Relaxed surfaces of CsAg7Bi8F32 (I4/mmm)

Miller indices refer to the conventional cell with roughly a = 11.2 Å, c = 11.8 Å. A slab's termination, or an adsorbate's site, needn't be the most stable one. Unless it was free, the lattice is the bulk crystal's, which may come from another functional.

A (111) slab (28 Ag, 32 Bi, 4 Cs and 128 F atoms), relaxed in r2SCAN:
192
Lattice="15.8644 0 0 7.9322 14.3347 0 0 0 28.3159" pbc="T T F"
F 11.777 8.508 8.225
F 19.952 8.508 8.225
F 7.932 8.625 8.246
F 5.645 3.925 8.272
F 10.22 3.925 8.272
Cs 7.932 5.702 8.344
F 7.932 0.823 8.484
F 4.032 0.92 8.454
F 11.832 0.92 8.454
F 15.864 0.947 8.481
F 15.864 8.003 8.471
F 13.844 11.332 8.569
F 17.885 11.332 8.569
F 9.959 11.45 8.594
F 21.769 11.45 8.594
F 13.895 4.153 8.652
F 17.834 4.153 8.652
Ag 15.864 5.596 9.117
Bi 13.838 9.216 9.167
Bi 17.891 9.216 9.167
Ag 15.864 12.739 9.233
Ag 7.932 12.794 9.166
Ag 11.953 12.773 9.198
Ag 19.776 12.773 9.198
Bi 5.931 1.982 9.28
Bi 9.933 1.982 9.28
Bi 1.975 2.055 9.312
Bi 13.889 2.055 9.312
Ag 4.005 5.394 9.28
Ag 11.86 5.394 9.28
Bi 5.936 9.405 9.347
Bi 9.928 9.405 9.347
F 15.864 10.194 9.812
F 7.932 3.113 9.896
F 3.993 2.953 10.129
F 11.872 2.953 10.129
F 15.864 2.991 10.076
F 13.715 6.811 10.063
F 18.014 6.811 10.063
F 5.814 6.996 10.146
F 10.05 6.996 10.146
F 11.925 10.279 10.129
F 19.804 10.279 10.129
F 9.923 14.056 10.133
F 21.805 14.056 10.133
F 7.932 10.401 10.164
F 13.861 14.067 10.239
F 17.868 14.067 10.239
F 13.825 9.033 11.362
F 17.904 9.033 11.362
F 1.995 2.011 11.507
F 13.87 2.011 11.507
F 6.02 2.047 11.561
F 9.844 2.047 11.561
F 15.864 5.699 11.621
F 5.942 9.196 11.636
F 9.922 9.196 11.636
F 7.932 5.859 11.69
F 3.993 5.697 11.795
F 11.872 5.697 11.795
F 7.932 12.915 11.766
F 11.918 13.025 11.777
F 19.811 13.025 11.777
F 15.864 13.188 11.83
Bi 13.853 6.762 12.383
Bi 17.876 6.762 12.383
Bi 9.928 13.985 12.41
Bi 21.801 13.985 12.41
Ag 7.932 3.429 12.502
Bi 5.966 6.903 12.453
Bi 9.898 6.903 12.453
Bi 13.863 14.19 12.542
Bi 17.866 14.19 12.542
Ag 3.988 3.342 12.631
Ag 11.877 3.342 12.631
Ag 15.864 3.353 12.573
Ag 7.932 10.464 12.6
Ag 11.931 10.488 12.588
Cs 15.864 10.472 12.625
Ag 19.798 10.488 12.588
F 15.864 0.874 12.927
F 3.946 0.952 13.208
F 11.918 0.952 13.208
F 15.864 7.722 13.24
F 7.932 7.992 13.209
F 11.942 7.985 13.151
F 19.787 7.985 13.151
F 7.932 0.987 13.296
F 9.945 11.84 13.31
F 21.784 11.84 13.31
F 5.98 4.745 13.417
F 9.885 4.745 13.417
F 13.865 4.731 13.407
F 17.864 4.731 13.407
F 13.718 12.069 13.501
F 18.011 12.069 13.501
F 10.079 13.961 14.814
F 21.65 13.961 14.814
F 5.98 6.95 14.899
F 9.885 6.95 14.899
F 13.865 6.964 14.909
F 17.864 6.964 14.909
F 7.932 10.708 15.02
F 13.852 14.189 15.006
F 17.877 14.189 15.006
F 7.932 3.703 15.107
F 15.864 3.973 15.076
F 11.918 10.743 15.108
F 19.811 10.743 15.108
F 3.922 3.71 15.165
F 11.942 3.71 15.165
F 15.864 10.821 15.389
Ag 3.933 1.208 15.728
Ag 7.932 1.231 15.716
Ag 11.931 1.208 15.728
Cs 15.864 1.223 15.691
Ag 15.864 8.342 15.743
Ag 11.877 8.353 15.685
Ag 19.852 8.353 15.685
Ag 7.932 8.267 15.814
Bi 9.933 11.839 15.773
Bi 21.796 11.839 15.773
Bi 5.966 4.793 15.863
Bi 9.898 4.793 15.863
Bi 13.853 4.933 15.933
Bi 17.876 4.933 15.933
Bi 13.869 12.045 15.906
Bi 17.86 12.045 15.906
F 3.993 5.998 16.521
F 11.872 5.998 16.521
F 7.932 12.842 16.486
F 11.879 13.005 16.539
F 19.85 13.005 16.539
F 15.864 13.115 16.55
F 7.932 5.836 16.626
F 5.942 2.499 16.68
F 9.922 2.499 16.68
F 15.864 5.996 16.695
F 6.02 9.648 16.755
F 9.844 9.648 16.755
F 13.87 9.684 16.809
F 17.859 9.684 16.809
F 2.039 2.662 16.954
F 13.825 2.662 16.954
F 9.936 11.963 18.077
F 21.793 11.963 18.077
F 7.932 1.294 18.152
F 3.939 1.416 18.187
F 11.925 1.416 18.187
F 5.814 4.699 18.17
F 10.05 4.699 18.17
F 11.872 8.742 18.187
F 15.864 8.704 18.24
F 19.857 8.742 18.187
F 13.873 11.973 18.183
F 17.856 11.973 18.183
F 13.715 4.884 18.253
F 18.014 4.884 18.253
F 7.932 8.582 18.42
F 15.864 1.501 18.504
Bi 5.936 2.29 18.969
Bi 9.928 2.29 18.969
Ag 4.005 6.301 19.036
Ag 11.86 6.301 19.036
Bi 13.889 9.641 19.004
Bi 17.839 9.641 19.004
Bi 5.931 9.713 19.036
Bi 9.933 9.713 19.036
Bi 2.027 2.48 19.149
Bi 13.838 2.48 19.149
Ag 15.864 13.236 19.15
Ag 7.932 13.291 19.083
Ag 11.844 13.257 19.118
Ag 19.885 13.257 19.118
Ag 15.864 6.099 19.198
F 5.905 0.245 19.721
F 9.959 0.245 19.721
F 2.021 0.363 19.747
F 13.844 0.363 19.747
F 13.895 7.542 19.664
F 17.834 7.542 19.664
F 15.864 3.692 19.845
F 15.864 10.748 19.835
F 7.932 10.872 19.831
F 11.832 10.775 19.862
F 19.896 10.775 19.862
Cs 7.932 5.993 19.971
F 5.645 7.77 20.043
F 10.22 7.77 20.043
F 7.932 3.071 20.07
F 4.087 3.187 20.091
F 11.777 3.187 20.091

A (112) slab (21 Ag, 24 Bi, 3 Cs and 96 F atoms), relaxed in r2SCAN:
144
Lattice="9.9278 0 0 0 15.8644 0 0 0 30.7283" pbc="T T F"
F 9.626 8.603 8.144
F 0.237 0.183 8.284
F 9.827 3.985 8.309
F 0.08 11.699 8.419
Ag 2.59 0.159 8.462
Ag 2.491 11.695 8.533
F 7.348 10.322 9.128
F 2.254 13.861 9.23
F 7.328 13.996 9.222
F 7.564 5.566 9.357
Cs 5.895 7.871 9.496
Bi 9.449 13.912 9.513
Bi 9.622 2.066 9.6
F 2.089 2.172 9.551
Bi 9.703 5.878 9.576
F 7.431 2.086 9.695
F 1.856 9.851 9.709
Bi 9.406 9.925 9.725
F 2.058 5.421 9.796
F 3.876 0.038 10.44
Ag 6.374 0.012 10.54
F 3.851 11.85 10.525
F 8.735 7.875 10.567
Ag 6.288 11.901 10.558
F 8.869 15.736 10.608
Ag 6.382 4.007 10.665
F 3.321 7.807 10.697
F 9.242 4.102 10.776
F 8.725 12.31 10.803
F 4.001 3.956 10.978
F 0.698 13.945 11.45
Bi 3.088 13.838 11.572
F 0.473 1.845 11.686
Bi 3.052 2.029 11.705
F 0.51 6.172 11.712
Bi 2.915 5.887 11.814
F 5.451 13.887 11.761
F 5.378 1.848 11.871
F 5.259 6.113 11.936
Bi 2.856 9.813 11.91
F 5.312 9.796 11.966
F 0.616 9.868 12.125
F 2.185 11.991 12.649
F 2.284 15.788 12.569
F 2.027 3.846 12.754
F 6.96 3.911 13.044
F 2.259 7.922 13.025
F 7.053 15.826 13.049
Ag 9.578 15.784 13.037
Ag 9.458 7.921 13.105
F 6.913 11.837 13.054
Ag 9.609 11.934 13.109
Ag 9.544 3.972 13.165
F 6.983 7.958 13.228
F 3.84 13.727 13.763
F 3.805 2.159 13.898
Bi 6.233 1.979 14.083
Bi 6.146 9.892 14.116
F 3.646 10.014 14.065
Bi 6.214 13.833 14.069
F 3.79 5.8 14.162
Bi 6.094 5.972 14.158
F 8.526 1.974 14.317
F 8.471 9.953 14.306
F 8.531 13.801 14.321
F 8.566 5.939 14.354
F 5.418 3.904 15.179
F 5.275 7.893 15.166
F 5.303 11.965 15.197
F 5.55 15.8 15.19
Ag 2.748 3.92 15.364
Ag 2.748 7.893 15.364
Ag 2.748 11.93 15.364
Cs 2.748 15.811 15.364
F 0.078 3.904 15.549
F 0.192 11.965 15.531
F 9.873 15.8 15.538
F 0.221 7.893 15.562
F 6.898 1.974 16.411
F 6.858 5.939 16.374
F 6.952 9.953 16.422
F 6.893 13.801 16.408
Bi 9.19 1.979 16.645
F 1.705 5.8 16.566
Bi 9.329 5.972 16.57
Bi 9.278 9.892 16.612
F 1.849 10.014 16.663
Bi 9.21 13.833 16.659
F 1.691 2.159 16.83
F 1.655 13.727 16.965
F 8.44 7.958 17.501
Ag 5.879 3.972 17.563
Ag 5.965 7.921 17.624
Ag 5.814 11.934 17.62
F 8.463 3.911 17.685
F 3.237 7.922 17.703
F 8.511 11.837 17.675
Ag 5.846 15.784 17.691
F 8.37 15.826 17.679
F 3.468 3.846 17.974
F 3.311 11.991 18.08
F 3.212 15.788 18.159
F 4.88 9.868 18.603
F 0.237 6.113 18.793
F 0.184 9.796 18.763
Bi 2.64 9.813 18.818
F 0.118 1.848 18.857
Bi 2.581 5.887 18.914
F 5.022 1.845 19.042
Bi 2.443 2.029 19.023
F 4.986 6.172 19.016
F 0.045 13.887 18.967
Bi 2.408 13.838 19.156
F 4.797 13.945 19.279
F 1.494 3.956 19.751
F 6.698 12.31 19.925
F 6.181 4.102 19.952
F 2.174 7.807 20.032
Ag 9.041 4.007 20.063
F 6.554 15.736 20.12
Ag 9.049 0.012 20.189
F 6.689 7.875 20.162
F 1.644 11.85 20.203
Ag 9.136 11.901 20.17
F 1.62 0.038 20.288
F 3.437 5.421 20.932
F 7.992 2.086 21.033
F 3.64 9.851 21.019
Bi 6.017 9.925 21.003
Bi 5.801 2.066 21.128
F 3.407 2.172 21.177
Bi 5.72 5.878 21.152
Cs 9.528 7.871 21.232
Bi 5.975 13.912 21.216
F 7.859 5.566 21.372
F 3.242 13.861 21.498
F 8.096 13.996 21.506
F 8.075 10.322 21.6
Ag 3.004 11.695 22.196
Ag 2.905 0.159 22.266
F 5.416 11.699 22.309
F 5.258 0.183 22.444
F 5.596 3.985 22.419
F 5.798 8.603 22.584

A (101) slab (14 Ag, 16 Bi, 2 Cs and 64 F atoms), relaxed in r2SCAN with the first 46 atoms held:
96
Lattice="9.9278 0 0 3.59 9.2559 0 0 0 30.9344" pbc="T T F"
F 12.057 6.597 12.314
F 10.51 8.856 12.314
Bi 12.937 8.858 12.327
Ag 2.748 1.881 12.426
F 5.279 1.901 12.393
F 3.682 4.234 12.393
Ag 9.507 6.509 12.426
F 10.144 1.861 12.459
Bi 6.076 4.161 12.525
F 8.503 4.163 12.538
F 6.956 6.422 12.538
F 5.404 8.785 12.459
F 8.473 0.841 14.156
F 3.848 7.595 14.156
F 6.92 3.05 14.389
Bi 9.347 3.038 14.392
F 5.346 5.349 14.389
Bi 6.212 7.616 14.392
F 3.411 0.622 14.52
Ag 5.942 0.642 14.486
F 1.814 2.955 14.52
Ag 2.748 5.308 14.486
F 10.077 5.241 14.569
F 8.53 7.5 14.569
F 10.186 2.014 16.366
F 8.467 4.109 16.384
F 6.893 6.409 16.384
F 5.561 8.768 16.366
Bi 2.622 1.795 16.458
Ag 5.917 4.051 16.514
Cs 12.676 8.679 16.514
F 4.94 1.694 16.643
F 3.366 3.994 16.643
Bi 9.211 6.307 16.569
F 11.575 6.088 16.662
F 9.862 8.59 16.662
F 3.303 0.602 18.459
Ag 9.086 2.795 18.541
F 1.756 2.862 18.459
F 10.02 5.147 18.508
Ag 5.891 7.46 18.541
F 8.422 7.48 18.508
Bi 5.621 0.486 18.635
F 6.487 2.753 18.639
Bi 2.486 5.065 18.635
F 4.913 5.053 18.639
Cs 6.257 4.284 7.754
F 9.103 4.576 8.229
F 7.558 6.832 8.229
F 10.385 1.898 8.442
F 5.525 8.996 8.442
Bi 9.678 6.627 8.514
Ag 13.043 8.931 8.508
F 5.118 1.73 8.553
Bi 2.634 1.804 8.624
F 3.464 4.146 8.553
F 12.182 6.63 8.595
F 10.586 8.96 8.595
F 3.5 0.786 10.34
F 1.999 2.979 10.34
Ag 9.377 3.165 10.3
F 10.394 5.537 10.279
Ag 6.342 7.597 10.3
F 8.921 7.689 10.279
Bi 6.118 0.812 10.382
Bi 2.969 5.411 10.382
F 8.442 0.809 10.525
F 6.84 2.978 10.498
F 5.25 5.3 10.498
F 3.807 7.578 10.525
F 7.936 0.511 18.881
F 3.347 7.214 18.881
F 4.904 1.752 20.532
F 3.407 3.938 20.532
F 11.542 6.233 20.546
F 9.985 8.507 20.546
Ag 2.308 1.58 20.593
Bi 5.684 3.892 20.615
F 8.349 3.803 20.702
Ag 9.079 6.216 20.738
F 6.565 6.409 20.702
F 9.658 1.523 20.79
Bi 12.329 8.442 20.813
F 4.912 8.454 20.79
F 6.594 2.797 22.386
F 4.992 5.136 22.386
F 3.118 0.2 22.461
F 7.928 0.349 22.53
F 1.314 2.835 22.461
Bi 9.057 2.811 22.47
F 3.192 7.265 22.53
Bi 5.896 7.427 22.47
Ag 5.501 0.341 22.554
Ag 2.308 5.005 22.554
F 9.64 4.846 22.768
F 8.004 7.235 22.768

A (213) slab (28 Ag, 32 Bi, 4 Cs and 128 F atoms), relaxed in r2SCAN with the first 78 atoms held:
192
Lattice="9.9278 0 0 -3.59 24.27 0 0 0 29.6921" pbc="T T F"
Ag 9.532 1.41 12.526
F 3.682 7.449 12.463
Ag 2.748 13.573 12.501
F 7.001 1.418 12.565
Bi 6.076 7.473 12.613
F 8.503 7.467 12.624
F 0.15 13.579 12.607
Bi -0.717 19.645 12.579
F 1.647 19.82 12.74
F 3.848 3.69 12.991
F -1.46 21.777 13.146
Bi 6.212 3.591 13.207
F 5.279 9.645 13.249
F 6.893 15.665 13.162
F 0.217 9.66 13.325
Ag 2.748 9.652 13.287
Ag 5.917 21.787 13.287
F 8.53 3.64 13.412
Bi -0.717 15.714 13.367
F 3.366 21.798 13.428
F 1.647 15.615 13.583
F 0.258 23.755 13.834
F 5.346 5.726 13.967
Bi -0.581 11.832 13.961
F 6.92 11.838 13.95
F -1.505 17.887 14.01
Ag 5.891 17.895 14.048
Bi 2.622 23.93 13.995
Ag 2.748 5.732 14.073
F 1.814 11.856 14.111
F 0.15 5.767 14.173
F 4.94 23.963 14.203
F 3.36 17.971 14.426
F 5.561 1.841 14.677
Bi -0.581 7.901 14.749
F 6.92 7.891 14.742
F -1.46 13.965 14.712
Cs 2.748 1.875 14.846
Ag 5.917 14.01 14.846
F 0.092 20.084 14.795
F 1.814 7.936 14.897
Bi 2.486 20.118 14.943
F -0.066 1.909 15.016
F 3.366 14.055 14.981
F 4.913 20.129 14.951
F -1.455 10.049 15.266
F 6.893 4.056 15.489
F 1.756 22.252 15.519
Ag 5.942 10.125 15.644
F 0.092 16.164 15.581
Ag -0.842 22.288 15.619
Bi 9.211 4.09 15.697
F 3.411 10.133 15.682
Bi 2.486 16.188 15.731
F 4.913 16.182 15.742
F 6.487 22.294 15.725
F 1.647 4.265 15.858
F 0.258 12.405 16.109
F 6.893 0.11 16.28
F 8.467 6.222 16.264
Bi 2.622 12.306 16.325
Ag 5.917 6.232 16.405
Ag -0.842 18.367 16.405
F 1.689 18.36 16.367
F 6.554 18.375 16.443
Bi 9.211 0.159 16.485
F 3.366 6.243 16.546
F 4.94 12.355 16.53
F 1.647 0.06 16.701
F 0.258 8.2 16.952
F 8.422 2.332 17.128
Bi 2.622 8.375 17.113
F 1.756 14.441 17.085
Bi 5.757 20.547 17.079
F 3.33 20.553 17.068
Ag 5.891 2.34 17.166
Ag -0.842 14.447 17.191
F -1.776 20.571 17.229
F 9.559 0.411 7.714
F 8.1 4.79 8.056
Cs 6.345 8.617 8.289
F 7.014 2.245 8.465
Bi 9.017 2.876 8.56
F 3.338 8.369 8.649
F 6.637 20.867 8.556
Ag -0.936 21.155 8.822
F 6.756 15.906 9.006
F 3.696 4.979 9.414
Bi 5.992 23.346 9.406
Ag 6.308 4.891 9.505
F -1.429 23.283 9.465
F 1.239 3.094 9.554
F 0.476 10.734 9.58
Bi 2.671 10.952 9.64
F 3.857 23.089 9.584
F 5.046 10.778 9.699
Ag -1.402 17.06 9.759
F 3.855 19.433 9.93
F 9.039 1.058 10.137
F 1.896 12.912 10.064
F -1.381 19.286 10.135
Bi 5.993 19.369 10.143
Ag 6.317 0.901 10.245
F 0.647 7.049 10.2
Bi 2.867 6.997 10.311
Ag -0.48 12.934 10.301
F 6.882 12.972 10.288
F 3.878 0.956 10.366
F 8.515 3.594 10.44
F 5.276 7.016 10.366
F 4.067 14.878 10.4
Bi 3.073 3.185 10.833
F 2.233 9.216 10.902
Bi 6.116 15.032 10.944
F 5.433 21.248 10.947
F 5.463 3.207 10.973
Ag -0.445 9.052 11.027
F 0.088 21.411 10.989
F 6.93 9.205 11.115
F -1.279 15.138 11.068
Ag 2.806 21.361 11.052
F 5.566 17.346 11.26
Cs 2.674 17.217 11.376
F 2.023 5.028 11.61
F 3.406 11.392 11.597
F -3.093 23.515 11.551
Bi -0.595 23.552 11.632
F 1.731 23.432 11.729
Ag -0.42 5.346 11.774
F -1.535 11.319 11.814
Bi 6.106 11.291 11.813
F -0.12 17.528 11.789
F 6.907 5.429 11.879
F 1.983 1.57 12.045
F 6.851 19.508 12.232
F 5.225 13.389 12.432
F 4.981 8.452 17.034
F 6.65 14.297 17.285
F 3.648 1.784 17.62
F 1.898 10.526 17.778
F 3.331 16.702 17.806
F 4.874 22.606 17.751
F 0.068 4.54 17.877
F 6.964 11.24 17.908
F 4.915 4.543 18.019
F -1.689 16.581 18.032
Bi 5.734 16.759 18.037
Ag 2.329 22.664 18.118
F -0.198 22.883 18.07
Bi 2.572 4.609 18.171
F 4.861 18.76 18.445
F -0.028 0.488 18.649
F 1.79 6.618 18.621
F 6.629 6.803 18.6
F 3.044 12.789 18.646
Ag -0.775 6.716 18.718
Bi 5.798 12.872 18.728
F -0.276 18.639 18.667
Ag 2.389 18.911 18.797
Bi 2.422 0.514 18.895
F 6.755 0.443 19.019
F 3.572 8.721 19.244
F 6.525 20.981 19.227
F 1.711 2.724 19.261
Bi 6.082 8.815 19.276
Cs -0.392 11.384 19.28
F 4.864 15.063 19.326
F 0.041 15.102 19.416
Ag 2.404 15.128 19.43
Bi -1.015 20.939 19.431
F 1.208 20.92 19.352
F 6.339 2.935 19.546
Ag 9.156 2.923 19.47
F 8.197 8.84 19.666
F 7.555 13.399 19.723
Ag 3.215 10.874 19.848
F 6.696 17.31 19.924
Bi -0.809 17.07 20.045
F 4.242 0.522 20.177
F 3.419 4.844 20.151
F 8.031 4.998 20.162
F 1.359 17.255 20.23
Ag 5.509 23.037 20.192
Bi 5.881 4.938 20.283
F 5.51 10.956 20.284
F -1.776 22.871 20.343
Bi 6.388 1.01 20.984
F 8.477 1.359 21.046
F 5.763 7.665 20.975
F -1.14 19.313 20.953
F 3.447 23.274 21.256
F 5.92 3.703 21.978
